Relaxed structures: Fm-3m YSe(100) on Fm-3m TaN(100)

5 cells of YSe(100) on 9 of TaN(100), with [031] along [011]; the film is strained by +2.5% and +2.5% in the plane and −0.5% along its normal. The learned potential PET-MAD placed the film on the substrate, for up to three pairs of terminations. DFT then relaxed up to 6 Å on each side of the interface, with the rest of the substrate held and the rest of the film rigid, and the same atoms of each slab alone.

The interface (54 N, 25 Se, 54 Ta and 25 Y atoms), relaxed in r2SCAN+rVV10:
158
Lattice="9.3095 0 0 0 9.3095 0 0 0 40.32" pbc="T T F"
N 2.826 3.003 7.259
N 5.929 3.003 7.259
N 9.032 3.003 7.259
N 2.826 6.106 7.259
N 5.929 6.106 7.259
N 9.032 6.106 7.259
N 2.826 9.209 7.259
N 5.929 9.209 7.259
N 9.032 9.209 7.259
Ta 1.272 1.448 7.62
Ta 4.376 1.448 7.62
Ta 7.479 1.448 7.62
Ta 1.272 4.551 7.62
Ta 4.376 4.551 7.62
Ta 7.479 4.551 7.62
Ta 1.272 7.654 7.62
Ta 4.376 7.654 7.62
Ta 7.479 7.654 7.62
Ta 2.865 3.025 9.545
Ta 5.969 3.025 9.545
Ta 9.072 3.025 9.545
Ta 2.865 6.128 9.545
Ta 5.969 6.128 9.545
Ta 9.072 6.128 9.545
Ta 2.865 9.231 9.545
Ta 5.969 9.231 9.545
Ta 9.072 9.231 9.545
N 1.314 1.476 9.796
N 4.418 1.476 9.796
N 7.521 1.476 9.796
N 1.314 4.58 9.796
N 4.418 4.58 9.796
N 7.521 4.58 9.796
N 1.314 7.683 9.796
N 4.418 7.683 9.796
N 7.521 7.683 9.796
N 2.802 3.011 11.8
N 5.905 3.011 11.8
N 9.009 3.011 11.8
N 2.802 6.114 11.8
N 5.905 6.114 11.8
N 9.009 6.114 11.8
N 2.802 9.217 11.8
N 5.905 9.217 11.8
N 9.009 9.217 11.8
Ta 1.259 1.462 12.011
Ta 4.362 1.462 12.011
Ta 7.465 1.462 12.011
Ta 1.259 4.565 12.011
Ta 4.362 4.565 12.011
Ta 7.465 4.565 12.011
Ta 1.259 7.668 12.011
Ta 4.362 7.668 12.011
Ta 7.465 7.668 12.011
Ta 3.091 0.174 13.975
Ta 6.195 0.166 13.974
Ta 9.289 0.163 13.978
Ta -0.001 3.282 13.971
Ta 3.066 3.277 13.979
Ta 6.193 3.277 13.97
Ta 3.099 6.38 13.983
Ta 6.171 6.398 13.97
Ta 9.297 6.379 13.977
N 7.741 1.725 14.248
N 7.724 4.833 14.25
N 1.518 1.703 14.316
N 4.629 1.717 14.281
N 1.531 4.824 14.341
N 4.634 4.817 14.281
N 1.54 7.921 14.275
N 4.619 7.934 14.339
N 7.729 7.906 14.324
N 9.164 0.117 16.239
N 6.179 3.185 16.234
N 9.246 3.219 16.249
N 6.152 0.11 16.256
N 2.999 0.159 16.287
N 3.032 3.202 16.287
N 6.118 6.301 16.285
N 9.236 6.288 16.258
N 3.042 6.358 16.31
Ta 7.692 1.643 16.474
Ta 1.448 1.683 16.544
Ta 4.585 1.664 16.493
Ta 7.696 4.715 16.457
Ta 4.612 4.757 16.49
Ta 7.643 7.831 16.542
Ta 1.413 7.925 16.483
Ta 1.482 4.77 16.56
Ta 4.572 7.889 16.55
Ta 3.223 0.019 18.494
Ta 0.134 0.212 18.483
Ta 6.189 0.197 18.462
Ta 9.222 3.23 18.465
Ta 2.986 3.311 18.485
Ta 5.935 3.279 18.467
Ta 2.976 6.22 18.492
Ta 6.255 6.424 18.488
Ta 9.222 6.511 18.462
N 7.69 1.736 18.632
N 7.684 4.798 18.603
N 4.596 4.859 18.748
N 1.584 7.911 18.692
N 4.547 1.704 18.757
N 1.608 1.673 18.884
N 1.373 4.847 18.949
N 4.621 7.804 18.916
N 7.764 8.03 18.917
Y 2.372 1.316 21.23
Y 0.821 5.179 21.289
Y 4.308 7.149 21.256
Y 8.177 8.687 21.283
Se 9.022 2.418 21.447
Se 5.443 0.502 21.478
Se 3.493 4.07 21.488
Se 7.091 6.014 21.456
Y 6.333 3.271 21.618
Se 1.592 7.895 21.614
Y 5.326 0.48 24.334
Se 2.506 1.379 24.275
Y 8.995 2.337 24.324
Y 3.451 4.147 24.323
Se 0.643 5.106 24.301
Y 7.148 6.029 24.327
Se 4.369 6.97 24.287
Se 8.09 8.839 24.291
Se 6.209 3.25 24.402
Y 1.555 7.906 24.361
Se 5.285 0.45 27.212
Y 2.493 1.381 27.212
Se 9.009 2.312 27.212
Y 6.216 3.243 27.212
Se 3.423 4.174 27.212
Y 0.631 5.105 27.212
Se 7.147 6.036 27.212
Y 4.354 6.967 27.212
Se 1.562 7.898 27.212
Y 8.078 8.829 27.212
Se 2.493 1.381 29.998
Se 6.217 3.242 29.998
Se 0.631 5.104 29.998
Se 4.355 6.966 29.998
Se 8.079 8.828 29.998
Y 5.287 0.447 30.119
Y 9.011 2.309 30.119
Y 3.425 4.171 30.119
Y 7.149 6.033 30.119
Y 1.563 7.895 30.119
Y 2.494 1.382 32.705
Y 6.218 3.243 32.705
Y 0.633 5.105 32.705
Y 4.356 6.967 32.705
Y 8.08 8.829 32.705
Se 5.287 0.452 33.065
Se 9.01 2.314 33.065
Se 3.425 4.176 33.065
Se 7.148 6.038 33.065
Se 1.563 7.9 33.065

The strained slab of Fm-3m YSe(100) alone (25 Se and 25 Y atoms), relaxed in r2SCAN+rVV10:
50
Lattice="9.3095 0 0 0 9.3095 0 0 0 25.6" pbc="T T F"
Se 5.072 0.24 6.858
Se 8.796 2.102 6.858
Se 3.211 3.964 6.858
Se 6.934 5.825 6.858
Se 1.349 7.688 6.859
Y 2.28 1.171 7.285
Y 6.003 3.033 7.285
Y 0.418 4.894 7.285
Y 4.142 6.756 7.285
Y 7.865 8.618 7.285
Y 5.073 0.239 9.815
Y 8.797 2.101 9.815
Y 3.211 3.963 9.815
Y 6.934 5.825 9.815
Y 1.349 7.686 9.816
Se 2.28 1.17 10.013
Se 6.004 3.032 10.013
Se 0.418 4.894 10.013
Se 4.142 6.756 10.013
Se 7.866 8.618 10.013
Se 5.072 0.24 12.805
Y 2.28 1.171 12.805
Se 8.796 2.102 12.805
Y 6.003 3.033 12.805
Se 3.21 3.964 12.805
Y 0.418 4.895 12.805
Se 6.934 5.826 12.805
Y 4.141 6.757 12.805
Se 1.349 7.688 12.805
Y 7.865 8.619 12.805
Se 2.28 1.171 15.59
Se 6.004 3.033 15.59
Se 0.418 4.895 15.59
Se 4.142 6.756 15.59
Se 7.866 8.618 15.59
Y 5.074 0.237 15.711
Y 8.798 2.099 15.711
Y 3.212 3.961 15.711
Y 6.936 5.823 15.711
Y 1.35 7.685 15.711
Y 2.281 1.172 18.297
Y 6.005 3.034 18.297
Y 0.419 4.896 18.297
Y 4.143 6.758 18.297
Y 7.867 8.62 18.297
Se 5.074 0.242 18.657
Se 8.797 2.104 18.657
Se 3.212 3.966 18.657
Se 6.935 5.828 18.657
Se 1.35 7.69 18.657
